Relaxed crystal structures

Sr2YbSbO6 (P21/c), relaxed in r2SCAN:
{"group": "P2_1/c", "cell": {"a": 5.793, "b": 5.814, "c": 10.017, "beta": 125.12}, "sites": [["Sr", "4e", 0.2571, 0.0294, 0.7505], ["Yb", "2a", 0, 0, 0], ["Sb", "2d", 0.5, 0, 0.5], ["O", "4e", 0.1911, 0.0179, 0.2631], ["O", "4e", 0.2668, 0.7055, 0.0365], ["O", "4e", 0.3373, 0.2284, 0.0396]]}

Ba2YbSbO6 (Fm-3m), relaxed in r2SCAN:
{"group": "Fm-3m", "cell": {"a": 8.381}, "sites": [["Ba", "8c", 0.25, 0.25, 0.25], ["Yb", "4a", 0, 0, 0], ["Sb", "4b", 0.5, 0.5, 0.5], ["O", "24e", 0.2622, 0, 0]]}

NaYb(CO3)2 (R-3), relaxed in r2SCAN:
{"group": "R-3", "cell": {"a": 4.97, "c": 16.536}, "sites": [["Na", "3a", 0, 0, 0], ["Yb", "3b", 0, 0, 0.5], ["C", "6c", 0, 0, 0.2456], ["O", "18f", 0.2484, -0.0191, 0.2455]]}

KYb(CO3)2 (R-3), relaxed in r2SCAN:
{"group": "R-3", "cell": {"a": 5.195, "c": 17.621}, "sites": [["K", "3a", 0, 0, 0], ["Yb", "3b", 0, 0, 0.5], ["C", "6c", 0, 0, 0.2379], ["O", "18f", 0.2084, -0.0645, 0.2386]]}

NaYbSi2O6 (C2/c), relaxed in r2SCAN:
{"group": "C2/c", "cell": {"a": 10.072, "b": 9.446, "c": 5.385, "beta": 106.73}, "sites": [["Na", "4e", 0, 0.3088, 0.25], ["Yb", "4e", 0, 0.8904, 0.25], ["Si", "8f", 0.2917, 0.0843, 0.2561], ["O", "8f", 0.1233, 0.0799, 0.1598], ["O", "8f", 0.3604, 0.2372, 0.3191], ["O", "8f", 0.3481, 0.0083, 0.0281]]}

LiYbSi2O6 (C2/c), relaxed in r2SCAN:
{"group": "C2/c", "cell": {"a": 9.878, "b": 9.39, "c": 5.44, "beta": 110.8}, "sites": [["Li", "4e", 0, 0.2387, 0.25], ["Yb", "4e", 0, 0.8871, 0.25], ["Si", "8f", 0.3025, 0.0828, 0.292], ["O", "8f", 0.125, 0.0837, 0.1728], ["O", "8f", 0.3773, 0.2354, 0.3744], ["O", "8f", 0.3517, 0.0175, 0.0557]]}

KYbSi2O6 (C2/c), relaxed in r2SCAN:
{"group": "C2/c", "cell": {"a": 10.129, "b": 9.682, "c": 5.389, "beta": 102.76}, "sites": [["K", "4e", 0, 0.3191, 0.25], ["Yb", "4e", 0, 0.8881, 0.25], ["Si", "8f", 0.2833, 0.0835, 0.2152], ["O", "8f", 0.119, 0.0728, 0.144], ["O", "8f", 0.3508, 0.2326, 0.2726], ["O", "8f", 0.3374, 0.0111, -0.0236]]}
